Relaxed point defects in ZnIn2SnSb4 (I-42m)

Each is one defect in a periodic cell, named by the atoms that it adds and removes. Nearby atoms may have rearranged, and its site needn't be the most stable one. Unless it was free, the lattice is the bulk crystal's, which may come from another functional.

Mg in place of one In atom (In31MgSb64Sn16Zn16, charge -1), relaxed in r2SCAN:
128
Lattice="12.86 12.86 0 -12.86 12.86 0 0 12.86 12.919" pbc="T T T"
Sn -3.203 3.235 0.01
Zn -6.422 6.442 0.001
Zn -0.037 6.426 0.017
Zn 6.422 6.436 0.006
Sn -3.221 9.632 0
Sn 3.206 9.627 0.012
Zn -12.822 12.885 0.01
Zn -6.439 12.871 0
Zn 6.439 12.872 0.002
Sn -9.664 16.037 0.018
Sn -3.208 22.51 0.01
Sb -1.526 11.323 1.544
Sb 4.904 11.327 1.541
Sb -7.976 17.76 1.542
Sb -1.529 17.763 1.541
Sb 4.908 17.761 1.547
Sb -1.528 24.213 1.544
Sb -1.506 4.861 1.558
Sb 1.533 7.934 1.565
Sb -4.897 7.956 1.572
Sb -7.958 11.33 1.557
Sb -11.361 14.418 1.584
Sb -4.903 14.388 1.562
Sb 1.536 14.385 1.559
Sb 7.977 14.387 1.556
Sb -4.897 20.82 1.556
Sb 1.53 20.825 1.56
In -3.184 6.406 3.197
In -0.006 9.622 3.231
In 6.425 9.641 3.23
In -9.673 12.873 3.199
In -3.217 12.85 3.23
In 3.223 12.853 3.234
In -6.456 16.071 3.229
In -0.004 16.073 3.23
In 6.447 16.073 3.23
Mg 12.852 16.074 3.224
In -3.22 19.288 3.233
In 3.218 19.293 3.23
In -0.005 22.524 3.229
In 6.428 22.501 3.23
In -9.667 19.251 3.272
In -3.195 25.747 3.264
Sb -1.688 8.097 4.92
Sb -4.749 11.166 4.906
Sb 1.682 11.163 4.897
Sb -8.141 14.545 4.917
Sb -1.692 14.544 4.917
Sb 4.748 14.55 4.915
Sb -11.215 17.563 4.887
Sb -4.757 17.596 4.898
Sb 1.684 17.602 4.902
Sb 8.136 17.597 4.899
Sb -8.122 20.975 4.903
Sb -1.691 20.985 4.911
Sb 4.745 20.976 4.92
Sb -4.747 24.032 4.884
Sb 1.683 24.042 4.905
Sb -1.651 27.431 4.89
Zn -9.659 16.116 6.446
Sn -12.829 19.266 6.45
Sn -0.03 25.729 6.444
Zn -3.191 28.909 6.441
Zn -3.208 9.644 6.455
Zn 3.218 9.649 6.456
Sn 0.003 12.85 6.465
Zn -3.218 16.085 6.459
Zn 3.221 16.085 6.461
Sn -6.44 19.286 6.461
Sn -0.004 19.289 6.464
Sn 6.442 19.274 6.452
Zn -3.217 22.523 6.454
Zn 3.214 22.519 6.453
Sn -6.419 25.713 6.462
Sn 6.42 25.719 6.453
Sb -1.685 11.169 8.022
Sb -4.745 14.541 8.005
Sb 1.688 14.549 8.011
Sb -8.111 17.593 8.022
Sb -1.684 17.601 8.025
Sb 4.752 17.606 8.022
Sb -11.179 20.979 8.005
Sb -4.741 20.975 7.998
Sb 1.691 20.978 8.007
Sb 8.118 20.972 8.005
Sb -8.114 24.035 8.015
Sb -1.674 24.029 8.019
Sb 4.75 24.03 8.021
Sb -4.741 27.417 8.005
Sb 1.691 27.397 7.992
Sb -1.683 30.462 8.009
In -3.212 12.862 9.695
In -0.001 16.072 9.71
In -9.648 19.29 9.682
In -3.222 19.29 9.695
In 3.203 19.279 9.698
In -6.43 22.502 9.691
In -0.003 22.5 9.693
In 6.432 22.499 9.692
In -9.645 25.717 9.696
In -3.221 25.715 9.682
In 3.206 25.72 9.684
In -6.427 28.929 9.69
In 0.004 28.928 9.673
In 6.431 28.932 9.691
In -3.212 32.139 9.684
In 0.004 35.359 9.691
Sb -1.537 14.381 11.371
Sb -4.91 17.755 11.372
Sb 1.523 17.764 11.393
Sb -7.963 20.811 11.363
Sb -1.524 20.816 11.36
Sb 4.896 20.815 11.36
Sb -11.344 24.19 11.372
Sb -4.908 24.197 11.379
Sb 1.528 24.186 11.375
Sb 7.956 24.19 11.374
Sb -1.53 27.243 11.352
Sb 4.9 27.239 11.357
Sb -7.96 27.256 11.357
Sb -4.909 30.626 11.374
Sb 1.523 30.621 11.368
Sb -1.538 33.679 11.358
Sn -9.642 22.507 12.917
Zn 0.002 25.726 12.914
Sn -3.22 28.927 12.914
Sn 3.219 28.931 12.915
Zn 0.002 32.164 12.912

One interstitial H atom (HIn12Sb24Sn6Zn6, charge +1), loosely relaxed in r2SCAN:
49
Lattice="3.215 -9.645 -6.4595 3.215 9.645 -6.4595 9.645 -3.215 6.4595" pbc="T T T"
In 6.429 -3.239 -9.705
In 9.73 -0.104 -9.596
In 6.334 3.325 -9.584
Sb 4.725 -4.739 -8.022
Sb 8.079 -1.712 -7.992
Sb 4.723 1.656 -8.001
Sn 6.536 -6.321 -6.533
Zn 3.227 -3.195 -6.47
Zn 9.661 -3.207 -6.471
Sn 6.433 0.008 -6.445
Sn 12.86 -0.008 -6.438
Sn 6.41 6.427 -6.434
H 4.003 -8.719 -5.755
Sb 14.487 -4.797 -4.88
Sb 8.157 -4.703 -4.872
Sb 4.74 -1.683 -4.905
Sb 11.16 -1.684 -4.907
Sb 8.125 1.69 -4.905
Sb 4.733 4.721 -4.907
Sb 5.025 -7.818 -4.628
In 3.21 0.016 -3.25
In 12.831 3.192 -3.262
In 9.613 6.401 -3.259
In 9.657 -6.437 -3.226
In 6.421 -3.2 -3.23
In 12.831 -3.212 -3.236
In 9.636 -0.003 -3.231
In 6.432 3.207 -3.243
Sb 11.28 -11.313 -1.599
Sb 1.55 -1.578 -1.602
Sb 7.956 -1.532 -1.552
Sb 4.909 1.516 -1.562
Sb 11.325 1.517 -1.556
Sb 7.944 4.888 -1.556
Sb 7.982 -7.959 -1.528
Sb 4.905 -4.866 -1.514
Sb 11.324 -4.9 -1.544
Zn 12.603 6.161 -0.245
Zn 6.429 -6.436 -0.006
Sn 9.637 -3.216 -0.005
Zn 6.444 0.004 -0.012
Zn 12.857 -0.004 -0.014
Sn 9.617 3.183 -0.022
Sb 11.333 -7.94 1.529
Sb 7.948 -4.906 1.538
Sb 4.908 -1.531 1.528
Sb 11.327 -1.529 1.538
Sb 7.948 1.514 1.559
In 9.656 -0.01 3.209

One interstitial H atom (HIn12Sb24Sn6Zn6, charge -1), loosely relaxed in r2SCAN:
49
Lattice="3.215 -9.645 -6.4595 3.215 9.645 -6.4595 9.645 -3.215 6.4595" pbc="T T T"
In 6.497 -3.144 -9.765
In 9.663 -0.022 -9.688
In 6.501 3.13 -9.7
Sb 4.34 -4.326 -8.398
Sb 8.169 -1.725 -7.984
Sb 4.771 1.66 -8.004
Sn 6.271 -6.273 -6.688
Sn 6.453 -0.041 -6.464
Zn 3.224 3.198 -6.46
Sn 6.455 6.393 -6.46
Zn 9.674 -3.284 -6.406
Sb 8.116 -4.857 -4.955
Sb 14.603 -4.69 -4.989
Sb 4.855 -8.109 -4.941
Sb 4.79 -1.729 -4.877
Sb 11.21 -1.711 -4.9
Sb 8.136 1.662 -4.913
Sb 4.772 4.702 -4.891
In 9.676 -6.471 -3.264
In 6.523 -3.285 -3.264
In 12.909 -3.251 -3.242
In 3.289 -0.011 -3.22
In 9.665 -0.022 -3.236
In 6.437 3.141 -3.2
In 9.675 6.399 -3.228
H 12.964 -6.516 -2.948
Sb 11.366 -11.335 -1.569
Sb 7.991 -7.982 -1.553
Sb 4.931 -4.922 -1.564
Sb 11.332 -4.913 -1.563
Sb 1.572 -1.545 -1.556
Sb 7.956 -1.541 -1.566
Sb 7.977 4.872 -1.56
Sb 4.875 1.536 -1.49
Sb 11.341 1.518 -1.548
Zn 6.392 -0.043 -0.063
Sn 9.677 -9.662 -0.001
Zn 6.455 -6.446 -0.007
Sn 9.647 -3.214 -0.045
Zn 0.08 0.047 -0.019
Sn 9.663 3.208 0.006
Zn 12.799 -6.375 0.111
Sb 7.991 -4.916 1.545
Sb 11.361 -1.579 1.548
Sb 7.916 1.481 1.46
Sb 11.356 -8.009 1.604
Sb 4.923 -1.564 1.561
In 9.606 -0.04 3.121
In 9.669 -6.441 3.238

One interstitial Li atom (In32LiSb64Sn16Zn16, charge +1), relaxed in r2SCAN:
129
Lattice="12.86 12.86 0 -12.86 12.86 0 0 12.86 12.919" pbc="T T T"
Sn -3.215 3.221 0
Zn -6.429 6.443 -0.001
Zn 0.001 6.44 0
Sn -3.214 9.638 0
Sn 3.223 9.63 0.003
Sn 9.644 9.711 0.001
Zn 0.008 12.849 0.001
Zn -6.431 12.852 0.001
Zn 6.427 12.892 0.002
Sn -3.211 15.998 0
Sn 3.211 16.087 0.004
Zn -6.408 19.294 0.001
Li -3.223 19.283 0.018
Zn -0.015 19.303 0.003
Sb -1.522 4.903 1.547
Sb -7.961 11.321 1.547
Sb -1.519 11.321 1.545
Sb 4.905 11.34 1.535
Sb 1.54 14.377 1.545
Sb -7.939 17.762 1.546
Sb 4.908 17.765 1.547
Sb -4.898 7.955 1.556
Sb 1.534 7.953 1.557
Sb -11.318 14.395 1.555
Sb -4.913 14.363 1.576
Sb 7.962 14.396 1.557
Sb -1.51 17.707 1.582
Sb 1.521 20.816 1.555
Sb -4.91 20.872 1.596
Sb -1.509 24.216 1.56
In 0.001 3.214 3.226
In -3.213 6.427 3.227
In 0.004 9.639 3.23
In -3.207 12.837 3.232
In -9.643 12.856 3.228
In 3.218 12.855 3.235
In 9.641 12.873 3.233
In -6.438 16.066 3.236
In 6.426 16.073 3.231
In -9.641 19.282 3.222
In 3.215 19.289 3.221
In 0.004 22.505 3.232
In 6.428 22.497 3.227
In 6.376 9.694 3.286
In 0.05 16.014 3.287
In -3.211 19.287 3.278
Sb -1.689 8.116 4.907
Sb -4.75 11.166 4.903
Sb 1.683 11.173 4.902
Sb -8.124 14.54 4.918
Sb -1.706 14.536 4.925
Sb 4.739 14.547 4.912
Sb -11.171 17.6 4.898
Sb -4.76 17.596 4.911
Sb 1.693 17.615 4.912
Sb 8.113 17.603 4.898
Sb -8.132 20.962 4.925
Sb -1.679 20.984 4.924
Sb 4.733 20.977 4.908
Sb -4.735 24.041 4.911
Sb 1.686 24.033 4.903
Sb -1.687 27.412 4.913
Sn 0.004 6.431 6.446
Sn 6.429 19.289 6.448
Zn -3.21 9.653 6.451
Zn 3.216 9.665 6.459
Sn 0.006 12.86 6.461
Sn 6.426 12.86 6.459
Zn -9.644 16.088 6.459
Zn -3.216 16.091 6.468
Zn 3.217 16.081 6.459
Zn 9.648 16.094 6.451
Sn -6.431 19.29 6.474
Sn 0.003 19.288 6.474
Zn -3.217 22.511 6.468
Zn 3.215 22.514 6.459
Sn -0.001 25.719 6.46
Sn 6.432 25.716 6.462
Sb -1.693 11.181 8.009
Sb 1.693 14.548 8.007
Sb -4.742 14.55 8.007
Sb -8.118 17.602 8.021
Sb -1.682 17.601 8.02
Sb 4.741 17.613 8.008
Sb -11.158 20.964 7.994
Sb -4.739 20.976 8.013
Sb 1.701 20.975 8.012
Sb 8.111 20.985 7.995
Sb -8.111 24.033 8.016
Sb -1.677 24.025 8.015
Sb 4.745 24.031 8.017
Sb -4.721 27.397 7.994
Sb 1.697 27.402 8.004
Sb -1.667 30.457 8.008
In 0.052 9.693 9.637
In 6.384 16.014 9.635
In 9.645 19.289 9.642
In -3.211 12.872 9.688
In 3.214 12.856 9.683
In 0.005 16.073 9.689
In -3.215 19.286 9.692
In 3.218 19.286 9.7
In -6.431 22.502 9.69
In 0.005 22.496 9.693
In 6.426 22.503 9.689
In -3.218 25.698 9.687
In 3.215 25.715 9.693
In 0.012 28.929 9.686
In 6.43 28.935 9.692
In 3.213 32.145 9.697
Sb -1.51 27.22 11.343
Sb -4.913 30.566 11.337
Sb -1.521 33.731 11.327
Sb -1.532 14.396 11.361
Sb -4.909 17.764 11.372
Sb 1.524 17.763 11.372
Sb -7.962 20.816 11.361
Sb -1.53 20.814 11.362
Sb 4.915 20.81 11.365
Sb -11.333 24.202 11.383
Sb -4.906 24.185 11.373
Sb 1.536 24.178 11.373
Sb 7.938 24.216 11.359
Sb -7.966 27.235 11.373
Sb 4.889 27.257 11.364
Sb 1.512 30.627 11.375
Zn 0.003 12.891 12.917
Sn 3.221 16.083 12.917
Sn 3.211 35.356 12.916

One interstitial Na atom (In32NaSb64Sn16Zn16, charge +1), relaxed in r2SCAN:
129
Lattice="12.86 12.86 0 -12.86 12.86 0 0 12.86 12.919" pbc="T T T"
Zn -6.425 6.441 -0.001
Zn -0.001 6.437 0
Zn 6.431 6.435 0.001
Sn -3.214 9.64 0
Sn 3.213 9.64 0.002
Zn -0.001 12.862 0.001
Zn 6.398 12.896 0.024
Sn 3.217 16.069 0.019
Sn 9.645 16.073 0.003
Sb -1.524 4.9 1.548
Sb -7.946 11.328 1.547
Sb -1.524 11.326 1.547
Sb -7.959 17.76 1.545
Sb 4.917 17.759 1.547
Sb -1.529 24.182 1.54
Sb -4.897 7.954 1.556
Sb 1.53 7.954 1.556
Sb 4.904 11.322 1.551
Sb -11.332 14.389 1.553
Sb -4.897 14.377 1.559
Sb 1.532 14.375 1.558
Sb 7.964 14.387 1.559
Sb -1.538 17.713 1.56
Sb -4.89 20.815 1.555
Sb 1.571 20.831 1.568
Na -1.586 20.86 1.612
In 3.211 6.424 3.229
In 0 9.639 3.23
In -3.212 12.847 3.23
In -9.627 12.878 3.208
In 3.22 12.851 3.236
In -6.461 16.046 3.211
In 6.432 16.067 3.236
In 12.859 16.072 3.229
In 3.234 19.268 3.245
In 9.646 19.285 3.23
In -6.427 22.501 3.234
In 6.433 22.496 3.23
In -3.219 25.712 3.233
In 0.016 16.047 3.251
In -3.317 19.156 3.333
In 0.112 22.595 3.329
Sb -1.692 8.115 4.91
Sb -4.747 11.167 4.903
Sb 1.682 11.17 4.902
Sb -8.128 14.542 4.925
Sb -1.693 14.533 4.917
Sb 4.74 14.543 4.912
Sb -11.179 17.601 4.902
Sb 1.688 17.596 4.907
Sb 8.114 17.602 4.902
Sb -8.126 20.978 4.907
Sb -1.684 20.96 4.9
Sb 4.745 20.972 4.913
Sb -4.749 24.031 4.904
Sb -1.696 27.408 4.906
Sb -4.829 17.526 4.985
Sb 1.747 24.103 4.974
Zn -3.214 22.51 6.448
Sn -0.003 6.428 6.456
Zn -3.214 9.652 6.456
Zn 3.218 9.661 6.456
Sn 0.005 12.854 6.464
Zn -9.653 16.089 6.462
Zn -3.194 16.059 6.487
Zn 3.22 16.079 6.461
Zn 9.64 16.083 6.457
Sn -6.459 19.308 6.489
Sn 0.008 19.277 6.467
Sn 6.43 19.282 6.462
Zn 3.234 22.49 6.482
Sn -6.431 25.718 6.462
Sn -0.023 25.742 6.486
Sn 6.431 25.711 6.459
Sb -1.681 11.166 8.013
Sb -4.748 14.543 8.012
Sb 1.692 14.545 8.005
Sb -8.123 17.597 8.027
Sb -1.68 17.599 8.023
Sb 4.747 17.599 8.015
Sb -11.167 20.976 7.995
Sb -4.732 20.977 8.008
Sb 1.69 20.969 8.014
Sb 8.123 20.973 8.001
Sb -8.112 24.03 8.016
Sb -1.687 24.02 8.016
Sb 4.743 24.035 8.017
Sb -4.738 27.404 8.005
Sb 1.692 27.41 8.016
Sb -1.685 30.459 8.01
In 0.019 9.651 9.677
In -3.193 12.873 9.67
In 3.221 12.861 9.683
In 0.007 16.066 9.692
In -9.639 19.305 9.682
In -3.215 19.284 9.693
In 3.217 19.278 9.692
In 9.631 19.27 9.677
In -6.424 22.507 9.687
In 0 22.497 9.693
In 6.409 22.478 9.669
In -3.223 25.708 9.685
In 3.208 25.713 9.695
In -6.432 28.925 9.684
In -0.019 28.92 9.683
In 6.43 28.935 9.698
Sb 7.876 24.267 11.306
Sb 1.553 30.591 11.338
Sb -1.547 33.691 11.336
Sb -1.53 14.387 11.366
Sb -4.905 17.761 11.374
Sb 1.522 17.76 11.372
Sb -7.953 20.817 11.359
Sb -1.532 20.813 11.363
Sb 4.897 20.811 11.367
Sb -11.334 24.199 11.365
Sb -4.905 24.189 11.375
Sb 1.522 24.187 11.373
Sb -7.96 27.245 11.362
Sb -1.533 27.233 11.359
Sb 4.887 27.254 11.362
Sb -4.914 30.618 11.368
Sn 9.547 22.595 12.812
Zn 0.002 12.867 12.918
Sn 3.214 16.072 12.912
Sn -9.631 22.52 12.898
Zn -6.43 25.728 12.915
Sn -3.232 28.914 12.899
Zn 0.066 32.089 12.871

One interstitial S atom (In12SSb24Sn6Zn6, charge -2), relaxed in r2SCAN:
49
Lattice="3.215 -9.645 -6.4595 3.215 9.645 -6.4595 9.645 -3.215 6.4595" pbc="T T T"
In 9.558 -0.009 -9.676
In 6.361 -3.223 -9.634
Sb 4.707 -4.813 -7.989
Sb 8.053 -1.672 -7.96
Sb 4.73 1.708 -8.041
Sn 6.492 -6.432 -6.476
Zn 9.644 -3.199 -6.454
Sn 6.274 6.425 -6.484
Zn 3.238 -9.568 -6.43
Sn 6.368 0.02 -6.434
Sn 12.861 0.012 -6.386
Sb 4.764 -8.043 -4.897
Sb 8.142 -4.758 -4.894
Sb 14.603 -4.662 -4.866
Sb 4.707 -1.721 -4.918
Sb 11.148 -1.658 -4.876
Sb 8.056 1.751 -4.932
Sb 4.675 4.728 -4.86
In 6.415 -3.236 -3.304
In 9.62 0.075 -3.29
In 3.208 -6.384 -3.243
In 9.693 -6.375 -3.179
In 12.815 -3.236 -3.203
In 6.394 3.238 -3.168
In 12.777 3.181 -3.211
In 3.328 -0.027 -3.133
Sb 7.99 -1.557 -1.717
Sb 7.978 -8.007 -1.589
Sb 1.444 -1.498 -1.589
Sb 7.969 5.01 -1.619
Sb 4.863 -4.851 -1.547
Sb 11.289 -4.848 -1.465
Sb 11.264 1.543 -1.478
Sb 11.294 -11.302 -1.447
Sb 5.025 1.461 -1.427
Zn 6.409 -6.491 -0.095
Zn 12.844 -6.436 -0.055
Zn 12.855 -0.021 0.007
Sn 9.652 3.399 -0.002
Zn 6.651 -0.177 0.145
Sn 9.54 -3.103 0.161
Sb 7.885 -5.04 1.53
Sb 4.682 -1.53 1.498
Sb 11.315 -7.901 1.582
Sb 11.502 -1.59 1.621
S 8.002 -1.524 1.606
Sb 8.039 1.719 1.555
In 6.465 -3.101 3.093
In 9.62 -0.083 3.146

One interstitial S atom (In12SSb24Sn6Zn6), loosely relaxed in r2SCAN:
49
Lattice="3.215 -9.645 -6.4595 3.215 9.645 -6.4595 9.645 -3.215 6.4595" pbc="T T T"
In 6.365 -3.199 -9.79
In 9.688 -0.464 -9.583
In 6.278 3.307 -9.644
Sb 4.654 -4.629 -8.091
Sb 4.689 1.651 -8.022
Sb 7.974 -1.822 -7.897
Sn 6.531 -6.05 -6.549
Zn 9.79 -3.124 -6.459
Sn 6.412 0.046 -6.431
S 5.109 -9.415 -5.277
Sb 14.427 -4.752 -4.931
Sb 8.247 -4.529 -4.876
Sb 4.718 -1.616 -4.868
Sb 11.226 -1.586 -4.907
Sb 8.104 1.732 -4.901
Sb 4.727 4.753 -4.931
Sb 5.489 -7.228 -4.238
In 9.54 -6.429 -3.249
In 6.402 -3.175 -3.212
In 12.774 -3.236 -3.232
In 3.148 0.04 -3.195
In 9.601 0.007 -3.239
In 6.377 3.217 -3.219
Sb 7.81 -8.037 -1.672
Sb 1.483 -1.611 -1.621
Sb 11.297 1.528 -1.573
Sb 7.956 4.903 -1.575
Sb 11.37 -11.32 -1.483
Sb 11.236 -4.893 -1.544
Sb 4.83 -4.843 -1.528
Sb 7.903 -1.477 -1.53
Sb 4.802 1.605 -1.498
Sn 9.641 -9.567 -0.058
Zn 6.383 -6.428 -0.082
Zn 12.864 -6.315 -0.012
Sn 3.207 -3.169 0.024
Sn 9.601 -3.172 0.003
Zn 12.838 0.015 -0.031
Zn 6.367 0.066 0.007
Sn 9.583 3.179 -0.017
Zn 12.799 6.287 -0.022
Sb 11.362 -7.929 1.472
Sb 7.975 -4.966 1.494
Sb 5.041 -1.643 1.569
Sb 11.306 -1.497 1.551
Sb 7.903 1.531 1.577
In 9.643 -6.508 3.15
In 9.607 -0.004 3.23
In 6.563 -3.307 3.264

One interstitial S atom (In12SSb24Sn6Zn6, charge +2), relaxed in r2SCAN:
49
Lattice="3.215 -9.645 -6.4595 3.215 9.645 -6.4595 9.645 -3.215 6.4595" pbc="T T T"
In 6.497 -3.328 -9.656
In 9.627 -0.066 -9.698
Sb 4.76 1.669 -8.056
Sb 8.085 -1.679 -8.021
Sb 4.758 -4.684 -7.949
Sn 6.599 -6.277 -6.556
Zn 9.676 -3.158 -6.511
Zn 3.218 -3.098 -6.463
Sn 6.438 0.029 -6.468
Sn 6.458 6.397 -6.37
Sb 11.219 -1.667 -4.977
Sb 8.178 -4.633 -4.885
Sb 4.743 -1.63 -4.893
Sb 8.158 1.671 -4.925
Sb 4.749 4.666 -4.92
Sb 14.356 -5.096 -4.798
Sb 4.953 -7.702 -4.748
In 12.898 -3.195 -3.312
In 9.674 -0.035 -3.275
In 6.481 3.189 -3.268
In 9.679 -6.364 -3.247
In 6.427 -3.161 -3.241
In 3.238 0.079 -3.223
In 12.859 3.21 -3.229
In 9.686 6.327 -3.165
In 3.13 -6.22 -3.11
Sb 11.238 -10.948 -1.701
Sb 7.849 -7.813 -1.653
Sb 11.354 -4.834 -1.576
Sb 1.651 -1.612 -1.588
Sb 7.976 -1.516 -1.567
Sb 11.344 1.483 -1.592
Sb 4.939 -4.818 -1.494
Sb 4.958 1.528 -1.542
Sb 7.946 4.866 -1.531
Zn 12.875 -0.033 -0.062
Sn 9.54 3.04 -0.074
Sn 9.516 -9.43 -0.014
Zn 6.409 -6.378 0.021
Sn 9.644 -3.195 -0.019
Zn 6.41 -0.081 -0.011
Zn 12.769 5.679 0.06
S 12.387 -11.391 0.526
Sb 11.331 -7.863 1.512
Sb 11.355 -1.525 1.518
Sb 7.997 -4.893 1.554
Sb 4.954 -1.555 1.628
Sb 7.859 1.477 1.55
In 9.808 0.177 3.102

One interstitial S atom (In12SSb24Sn6Zn6, charge -1, atomic moments summing to 0.6 μB), relaxed in r2SCAN:
49
Lattice="3.215 -9.645 -6.4595 3.215 9.645 -6.4595 9.645 -3.215 6.4595" pbc="T T T"
In 6.349 -3.235 -9.72
In 6.399 3.199 -9.657
In 9.631 -0.048 -9.649
Sb 8.063 -1.705 -7.986
Sb 4.765 -4.785 -7.889
Sb 4.667 1.792 -7.9
Zn 9.657 -3.23 -6.518
Sn 6.385 0.021 -6.472
Sn 12.869 -0.022 -6.464
Zn 9.606 3.178 -6.475
Sn 6.446 -6.437 -6.359
Zn 3.247 -3.227 -6.433
Sb 4.745 -8.141 -4.854
Sb 8.171 -4.731 -4.889
Sb 14.552 -4.562 -4.855
Sb 4.753 -1.689 -4.89
Sb 11.145 -1.695 -4.934
Sb 8.054 1.691 -4.92
Sb 4.882 4.813 -4.878
In 6.473 -3.199 -3.255
In 9.613 0.004 -3.32
In 9.644 -6.452 -3.22
In 12.842 -3.103 -3.18
In 3.192 -0.061 -3.211
In 6.462 3.222 -3.165
In 9.637 6.422 -3.21
Sb 11.32 1.558 -1.736
Sb 11.352 -11.296 -1.592
Sb 4.935 -4.897 -1.595
Sb 11.375 -4.947 -1.581
Sb 7.993 -1.531 -1.566
Sb 7.952 -7.983 -1.541
Sb 1.507 -1.561 -1.529
Sb 4.855 1.534 -1.547
Sb 8.004 4.881 -1.513
Sn 9.618 -3.334 -0.055
Zn 6.429 0.006 -0.056
Zn 12.867 -12.801 -0.018
Sn 3.296 -3.187 -0.037
Zn 12.694 0.16 0.114
Sn 9.797 3.179 0.082
Sb 11.354 -7.974 1.536
Sb 7.896 -4.923 1.525
Sb 11.273 -1.721 1.527
Sb 7.906 1.539 1.524
Sb 4.935 -1.503 1.566
S 11.359 1.566 1.582
In 9.664 -6.406 3.129
In 9.719 0.041 3.155

One interstitial S atom (In12SSb24Sn6Zn6, charge +1, atomic moments summing to 0.5 μB), loosely relaxed in r2SCAN:
49
Lattice="3.215 -9.645 -6.4595 3.215 9.645 -6.4595 9.645 -3.215 6.4595" pbc="T T T"
In 6.38 -3.212 -9.769
In 9.703 -0.415 -9.595
In 6.22 3.352 -9.544
Sb 4.675 -4.652 -8.056
Sb 4.677 1.617 -7.992
Sb 7.996 -1.795 -7.912
Sn 6.602 -6.061 -6.554
Zn 3.224 -3.099 -6.471
Zn 9.793 -3.125 -6.471
Sn 6.424 0.034 -6.416
Sn 6.406 6.492 -6.413
S 5.122 -9.467 -5.367
Sb 14.431 -4.781 -4.918
Sb 8.248 -4.512 -4.864
Sb 4.711 -1.616 -4.865
Sb 11.218 -1.588 -4.911
Sb 8.107 1.73 -4.892
Sb 4.73 4.748 -4.921
Sb 5.372 -7.291 -4.332
In 9.576 -6.404 -3.259
In 12.822 3.123 -3.294
In 6.397 -3.156 -3.21
In 12.786 -3.236 -3.244
In 9.602 0.006 -3.24
In 3.148 0.053 -3.2
In 6.386 3.217 -3.218
In 9.761 6.326 -3.21
Sb 7.824 -7.965 -1.666
Sb 1.481 -1.609 -1.64
Sb 11.296 1.507 -1.556
Sb 7.956 4.899 -1.573
Sb 11.352 -11.319 -1.513
Sb 11.252 -4.888 -1.546
Sb 4.829 -4.812 -1.516
Sb 7.916 -1.483 -1.527
Sb 4.831 1.582 -1.501
Sn 9.624 -9.579 -0.067
Zn 6.358 -6.412 -0.068
Sn 9.61 -3.178 0.003
Zn 12.846 0.008 -0.014
Zn 6.401 0.065 0.01
Sn 9.586 3.177 -0.023
Zn 12.737 6.261 -0.041
Sb 11.362 -7.922 1.473
Sb 7.978 -4.97 1.489
Sb 5.049 -1.623 1.56
Sb 11.3 -1.494 1.553
Sb 7.916 1.537 1.581
In 9.618 0.004 3.235

One interstitial O atom (In12OSb24Sn6Zn6, charge -2), relaxed in r2SCAN:
49
Lattice="3.215 -9.645 -6.4595 3.215 9.645 -6.4595 9.645 -3.215 6.4595" pbc="T T T"
In 6.192 -3.457 -9.965
In 9.584 -0.103 -9.67
In 6.355 3.114 -9.658
Sb 7.998 -1.851 -8.122
Sb 4.745 -4.762 -7.907
Sb 4.645 1.772 -7.837
Zn 9.688 -3.248 -6.634
Sn 6.436 -0.041 -6.573
Zn 9.604 3.171 -6.474
Sn 6.443 -6.442 -6.402
Sb 11.179 -1.76 -4.967
Sb 4.737 -8.149 -4.899
Sb 8.162 -4.719 -4.933
Sb 14.589 -4.576 -4.904
Sb 4.759 -1.685 -4.923
Sb 8.082 1.624 -4.933
Sb 4.904 4.675 -4.898
In 6.434 -3.238 -3.272
In 9.648 -0.063 -3.333
In 9.589 -6.454 -3.225
In 12.913 -3.127 -3.178
In 3.213 -0.058 -3.222
In 6.574 3.229 -3.153
In 9.634 6.422 -3.16
Sb 11.412 -11.191 -1.717
Sb 11.323 1.517 -1.715
Sb 7.913 -8.017 -1.559
Sb 4.89 -4.931 -1.606
Sb 11.34 -4.933 -1.595
Sb 1.497 -1.562 -1.557
Sb 7.957 -1.542 -1.59
Sb 4.867 1.55 -1.59
Sb 8.136 4.782 -1.431
Sn 9.66 -9.696 -0.056
Sn 9.606 -3.284 -0.058
Zn 6.351 -0.039 -0.066
Zn 12.843 -6.433 0.028
Sn 3.233 -3.235 -0.034
Sn 9.94 2.958 0.309
Zn 12.359 0.488 0.454
Sb 11.331 -8.008 1.534
Sb 7.897 -4.906 1.523
Sb 11.291 -1.683 1.538
Sb 7.803 1.519 1.501
Sb 4.894 -1.566 1.55
O 11.179 1.71 1.612
In 9.836 0.268 2.964
In 9.649 -6.423 3.133
Zn 9.609 -3.105 6.347

One interstitial O atom (In12OSb24Sn6Zn6), loosely relaxed in r2SCAN:
49
Lattice="3.215 -9.645 -6.4595 3.215 9.645 -6.4595 9.645 -3.215 6.4595" pbc="T T T"
In 6.439 -3.238 -9.701
Sb 8.108 -1.661 -8.03
Sb 4.741 1.729 -8.014
Sb 4.791 -4.729 -7.948
Zn 9.658 -3.172 -6.497
Sn 6.439 0.036 -6.482
Sn 6.479 -6.418 -6.431
Zn 3.246 -3.192 -6.434
Zn 3.257 9.609 -6.421
Sb 4.768 -8.106 -4.901
Sb 8.264 -4.811 -4.902
Sb 14.558 -4.752 -4.89
Sb 4.881 -1.764 -4.916
Sb 11.182 -1.673 -4.902
Sb 8.14 1.7 -4.921
Sb 4.775 4.78 -4.945
In 3.29 -0.128 -3.305
In 6.456 3.257 -3.281
In 6.459 -9.64 -3.24
In 3.239 -6.42 -3.23
In 6.567 -3.279 -3.245
In 12.891 -3.189 -3.241
In 9.661 0.023 -3.235
In 9.772 -6.469 -3.145
Sb 4.828 1.593 -1.687
Sb 7.955 5.043 -1.687
Sb 4.944 -4.892 -1.57
Sb 1.557 -1.524 -1.568
Sb 7.991 -1.518 -1.562
Sb 11.31 -11.399 -1.473
Sb 7.991 -7.966 -1.544
Sb 11.388 -4.856 -1.512
Sb 11.299 1.579 -1.536
Zn 6.319 0.041 -0.221
Sn 9.616 3.386 -0.124
Sn 9.671 -9.632 0.026
Zn 6.46 -6.415 -0.013
Sn 3.259 -3.189 -0.035
Sn 9.683 -3.168 0.015
Zn 12.846 0.061 -0.001
Sb 7.788 1.686 1.228
Sb 7.999 -4.885 1.528
Sb 11.478 -1.614 1.548
Sb 4.928 -1.446 1.477
Sb 11.356 -7.938 1.569
O 9.189 0.42 1.693
In 6.477 -3.128 3.112
In 9.65 -6.426 3.236
In 9.948 -0.302 3.495
